Relaxed structures: P21/c NdPO4(010) on Fd-3m Si(110)

2 cells of NdPO4(010) on 4 of Si(110), with [101] along [1-1-2]; the film is strained by +3.2% and −3.2% in the plane and −0.3% along its normal. The learned potential PET-MAD placed the film on the substrate, for up to three pairs of terminations. DFT then relaxed up to 6 Å on each side of the interface, with the rest of the substrate held and the rest of the film rigid, and the same atoms of each slab alone.

The interface (8 H, 24 Nd, 96 O, 24 P and 96 Si atoms), relaxed in r2SCAN+rVV10:
248
Lattice="3.8403 5.431 0 -11.5209 5.431 0 0 0 60.48" pbc="T T F"
H -3.832 2.223 7.824
H 0.008 2.223 7.824
H -9.589 4.58 7.824
H -5.749 4.58 7.824
H -1.909 4.58 7.824
H 1.932 4.58 7.824
H -7.673 7.654 7.824
H -3.832 7.654 7.824
Si 0.008 1.355 9.041
Si -9.593 5.451 9.04
Si -5.753 5.451 9.04
Si -1.913 5.451 9.04
Si 1.927 5.451 9.04
Si -7.672 6.786 9.041
Si -3.832 6.786 9.041
Si 0.008 6.786 9.041
Si -3.834 2.723 10.94
Si 0.006 2.723 10.94
Si -5.754 4.077 10.939
Si -1.913 4.077 10.939
Si 1.927 4.077 10.939
Si -7.675 8.154 10.94
Si -3.834 8.154 10.94
Si -5.754 9.508 10.939
Si 0.004 1.359 12.853
Si -9.598 5.435 12.854
Si -5.758 5.435 12.854
Si -1.918 5.435 12.854
Si 1.922 5.435 12.854
Si -7.677 6.79 12.853
Si -3.836 6.79 12.853
Si 0.004 6.79 12.853
Si -3.84 2.715 14.767
Si 0 2.716 14.767
Si -5.76 4.073 14.767
Si -1.92 4.073 14.767
Si 1.92 4.073 14.767
Si -7.681 8.146 14.767
Si -3.84 8.146 14.767
Si -5.76 9.504 14.767
Si 0 1.358 16.688
Si -9.601 5.431 16.688
Si -5.76 5.431 16.688
Si -1.92 5.431 16.688
Si 1.92 5.431 16.688
Si -7.681 6.789 16.688
Si -3.84 6.789 16.688
Si 0 6.789 16.688
Si -3.84 2.715 18.608
Si 0 2.716 18.608
Si -5.76 4.073 18.608
Si -1.92 4.073 18.608
Si 1.92 4.073 18.608
Si -7.681 8.146 18.608
Si -3.84 8.146 18.608
Si -5.76 9.504 18.608
Si 0 1.358 20.528
Si -9.601 5.431 20.528
Si -5.76 5.431 20.528
Si -1.92 5.431 20.528
Si 1.92 5.431 20.528
Si -7.681 6.789 20.528
Si -3.84 6.789 20.528
Si 0 6.789 20.528
Si -3.84 2.715 22.448
Si 0 2.716 22.448
Si -5.76 4.073 22.448
Si -1.92 4.073 22.448
Si 1.92 4.073 22.448
Si -7.681 8.146 22.448
Si -3.84 8.146 22.448
Si -5.76 9.504 22.448
Si 0 1.358 24.368
Si -9.601 5.431 24.368
Si -5.76 5.431 24.368
Si -1.92 5.431 24.368
Si 1.92 5.431 24.368
Si -7.681 6.789 24.368
Si -3.84 6.789 24.368
Si 0 6.789 24.368
Si -3.842 2.715 26.291
Si 0.009 2.694 26.342
Si -5.771 4.066 26.296
Si -1.924 4.064 26.285
Si 1.91 4.091 26.314
Si -7.714 8.139 26.272
Si -3.868 8.156 26.298
Si -5.793 9.494 26.285
Si -2.016 5.49 28.145
Si -5.809 5.479 28.181
Si 0.01 6.661 28.169
Si -7.736 6.796 28.185
Si -0.01 1.335 28.305
Si 1.954 5.347 28.317
Si -9.623 5.384 28.264
Si -3.911 6.867 28.265
Si -3.804 3.006 29.607
Si -5.773 9.01 29.785
Si 0.063 2.937 30.047
Si -5.902 4.002 30.002
Si -1.921 4.23 30.083
Si -7.793 7.943 30.232
Si 2.022 4.201 30.373
Si -3.812 7.897 30.426
O -5.869 4.904 31.541
O -0.241 2.234 31.673
O -10.483 5.637 32.591
O -4.743 2.942 32.744
P 0.643 1.657 32.847
P -5.1 4.428 32.847
Nd -7.988 5.995 32.81
Nd -2.233 3.222 32.941
O -3.81 5.193 33.033
O -9.595 7.874 33.049
O -1.298 5.477 33.12
O -7.047 8.201 33.158
O 1.099 6.375 33.397
O -4.656 9.147 33.389
O -0.314 1.727 34.041
Nd 2.841 4.531 33.977
O -6.113 4.629 33.97
Nd -2.907 7.244 33.988
P -0.122 5.73 34.065
P -5.858 8.494 34.083
O 0.431 4.374 34.553
O -5.279 7.16 34.592
O -7.987 6.247 35.216
O -0.725 6.635 35.164
O -6.476 9.405 35.166
O -2.231 3.499 35.258
O -3.347 5.726 35.893
O -9.102 8.454 35.898
Nd -0.112 2.798 36.314
P -2.986 4.295 36.338
Nd -5.891 5.546 36.303
O 2.801 5.706 36.288
P -8.735 7.014 36.319
O -2.963 8.42 36.281
O -4.315 3.638 36.668
O -10.058 6.353 36.668
O 0.495 5.003 37.186
O -5.268 7.72 37.197
O -2.003 4.398 37.519
P 1.834 5.668 37.494
Nd -1.112 6.872 37.528
O -7.764 7.114 37.519
P -3.926 8.383 37.494
Nd -6.872 9.588 37.528
O -2.355 1.687 37.868
O -8.116 4.403 37.868
O 2.532 4.902 38.614
O -3.228 7.617 38.614
O 0.205 2.506 38.661
O -5.555 5.222 38.661
O -4.505 3.006 39.402
O -10.266 5.721 39.402
Nd -1.907 3.252 39.742
Nd -7.668 5.968 39.742
P 0.906 1.74 39.78
P -4.854 4.455 39.78
O -1.017 5.723 39.755
O -6.778 8.439 39.755
O -3.566 5.156 40.146
O -9.327 7.871 40.146
O 1.234 6.513 40.585
O -4.526 9.229 40.585
O -0.056 1.65 40.982
O -5.816 4.365 40.982
Nd 2.894 4.61 40.993
P -0.053 5.814 40.955
Nd -2.866 7.325 40.993
P -5.813 8.529 40.955
O 0.298 4.365 41.333
O -5.462 7.08 41.333
O -2.269 3.544 42.119
O -8.029 6.26 42.119
O -0.752 6.579 42.075
O -6.512 9.295 42.075
O -3.314 5.761 42.866
O -9.074 8.477 42.866
Nd -0.153 2.798 43.205
P -2.966 4.311 43.24
Nd -5.913 5.514 43.205
O 2.797 5.757 43.214
P -8.727 7.026 43.24
O -2.963 8.472 43.214
O -4.256 3.614 43.609
O -10.017 6.33 43.609
O 0.544 4.97 44.049
O -5.216 7.685 44.049
O -2.003 4.398 44.441
P 1.834 5.668 44.416
O -7.764 7.114 44.441
P -3.926 8.383 44.416
Nd -1.112 6.872 44.45
Nd -6.872 9.588 44.45
O -2.355 1.687 44.79
O -8.116 4.403 44.79
O 2.532 4.902 45.536
O -3.228 7.617 45.536
O 0.205 2.506 45.583
O -5.555 5.222 45.583
O -4.505 3.006 46.324
O -10.266 5.721 46.324
P 0.906 1.74 46.702
Nd -1.907 3.252 46.664
P -4.854 4.455 46.702
O -1.017 5.723 46.677
Nd -7.668 5.968 46.664
O -6.778 8.439 46.677
O -3.527 5.119 47.026
O -9.288 7.834 47.026
O 1.255 6.471 47.531
O -4.506 9.187 47.531
O -0.056 1.691 47.909
O -5.816 4.407 47.909
P -0.061 5.808 47.885
P -5.821 8.524 47.885
Nd 2.864 4.617 47.955
Nd -2.897 7.332 47.955
O 0.269 4.372 48.324
O -5.491 7.088 48.324
O -0.774 6.593 48.997
O -6.534 9.308 48.997
O -2.36 3.395 49.195
O -8.12 6.11 49.195
O -3.452 5.672 49.695
O -9.213 8.387 49.695
O 3.032 5.646 50.192
O -2.729 8.362 50.192
Nd -0.13 2.795 50.279
P -2.89 4.367 50.27
Nd -5.89 5.511 50.279
P -8.651 7.083 50.27
O -4.078 3.776 51.05
O -9.838 6.491 51.05
O -1.687 4.639 51.184
O -7.448 7.354 51.184
O 0.903 4.835 51.384
Nd -0.645 6.854 51.383
O -4.858 7.551 51.384
Nd -6.405 9.569 51.383
P 2.249 5.569 51.544
P -3.511 8.285 51.544
O -1.959 1.612 51.852
O -7.719 4.327 51.852
O 3.182 4.897 52.542
O -2.578 7.612 52.542

The strained slab of P21/c NdPO4(010) alone (24 Nd, 96 O and 24 P atoms), relaxed in r2SCAN+rVV10:
144
Lattice="3.8403 5.431 0 -11.5209 5.431 0 0 0 34.56" pbc="T T F"
O -0.539 2.506 6.996
O -6.3 5.221 6.996
O -4.968 3.068 7.66
O -10.728 5.784 7.66
P 0.416 1.83 7.973
P -5.345 4.545 7.973
O 1.777 2.555 8.101
Nd -2.47 3.268 8.1
O -3.984 5.271 8.101
Nd -8.23 5.983 8.1
O -1.412 5.463 8.274
O -7.173 8.178 8.273
O 0.99 6.363 8.445
O -4.77 9.079 8.445
Nd 2.797 4.587 9.197
P -0.207 5.736 9.187
Nd -2.963 7.303 9.197
P -5.967 8.452 9.187
O -0.344 1.733 9.331
O -6.105 4.448 9.331
O 0.375 4.429 9.744
O -5.385 7.144 9.744
O -0.775 6.691 10.271
O -6.535 9.407 10.27
O -2.319 3.489 10.416
O -8.079 6.204 10.416
O -3.4 5.717 11.066
O -9.16 8.432 11.066
Nd -0.187 2.8 11.472
P -3.055 4.282 11.515
Nd -5.948 5.515 11.472
O 2.737 5.675 11.475
P -8.816 6.998 11.515
O -3.024 8.39 11.475
O -4.375 3.625 11.869
O -10.135 6.341 11.869
O 0.422 4.997 12.363
O -5.338 7.712 12.363
O -2.073 4.381 12.7
P 1.764 5.651 12.675
Nd -1.181 6.855 12.709
O -7.833 7.097 12.7
P -3.996 8.366 12.675
Nd -6.942 9.571 12.709
O -2.425 1.67 13.049
O -8.185 4.386 13.049
O 0.136 2.489 13.842
O 2.463 4.885 13.795
O -5.625 5.205 13.842
O -3.298 7.6 13.795
O -4.575 2.989 14.583
O -10.335 5.704 14.583
Nd -1.977 3.235 14.923
O -1.087 5.706 14.936
Nd -7.737 5.95 14.923
O -6.847 8.422 14.936
P 0.836 1.723 14.961
P -4.924 4.438 14.961
O -3.636 5.138 15.326
O -9.396 7.854 15.326
O 1.165 6.496 15.766
O -4.596 9.212 15.766
P -0.122 5.797 16.136
P -5.883 8.512 16.136
O -0.126 1.633 16.163
O -5.886 4.348 16.163
Nd 2.825 4.593 16.173
Nd -2.936 7.308 16.173
O 0.229 4.348 16.514
O -5.532 7.063 16.514
O -2.338 3.527 17.299
O -8.099 6.243 17.299
O -0.821 6.562 17.256
O -6.582 9.278 17.256
O -3.383 5.744 18.047
O -9.144 8.46 18.047
Nd -0.222 2.781 18.386
P -3.036 4.294 18.421
Nd -5.982 5.497 18.386
O 2.728 5.74 18.395
P -8.796 7.009 18.421
O -3.032 8.455 18.395
O -4.326 3.597 18.79
O -10.086 6.312 18.79
O 0.475 4.953 19.23
O -5.286 7.668 19.23
O -2.073 4.381 19.622
P 1.764 5.651 19.596
Nd -1.181 6.855 19.631
O -7.833 7.097 19.622
P -3.996 8.366 19.596
Nd -6.942 9.571 19.631
O -2.425 1.67 19.971
O -8.185 4.386 19.971
O 2.463 4.885 20.717
O -3.298 7.6 20.717
O 0.136 2.489 20.764
O -5.625 5.205 20.764
O -4.575 2.989 21.505
O -10.335 5.704 21.505
Nd -1.977 3.235 21.844
Nd -7.737 5.95 21.844
P 0.836 1.723 21.883
P -4.924 4.438 21.883
O -1.087 5.706 21.857
O -6.847 8.422 21.857
O -3.597 5.102 22.207
O -9.357 7.817 22.207
O 1.185 6.454 22.712
O -4.575 9.169 22.712
O -0.126 1.674 23.089
O -5.886 4.39 23.089
Nd 2.794 4.6 23.135
P -0.13 5.791 23.066
Nd -2.966 7.315 23.135
P -5.891 8.507 23.066
O 0.2 4.355 23.505
O -5.561 7.071 23.505
O -0.843 6.576 24.178
O -6.604 9.291 24.178
O -2.429 3.378 24.376
O -8.19 6.093 24.376
O -3.522 5.655 24.876
O -9.282 8.37 24.876
O 2.962 5.629 25.373
O -2.798 8.345 25.373
Nd -0.199 2.778 25.459
P -2.96 4.35 25.451
Nd -5.96 5.494 25.459
P -8.72 7.065 25.451
O -4.147 3.759 26.231
O -9.908 6.474 26.231
O -1.757 4.622 26.365
O -7.517 7.337 26.365
O 0.833 4.818 26.565
Nd -0.715 6.836 26.564
O -4.927 7.534 26.565
Nd -6.475 9.552 26.564
P 2.18 5.552 26.724
P -3.581 8.268 26.724
O -2.028 1.595 27.033
O -7.789 4.31 27.033
O 3.113 4.88 27.723
O -2.648 7.595 27.723
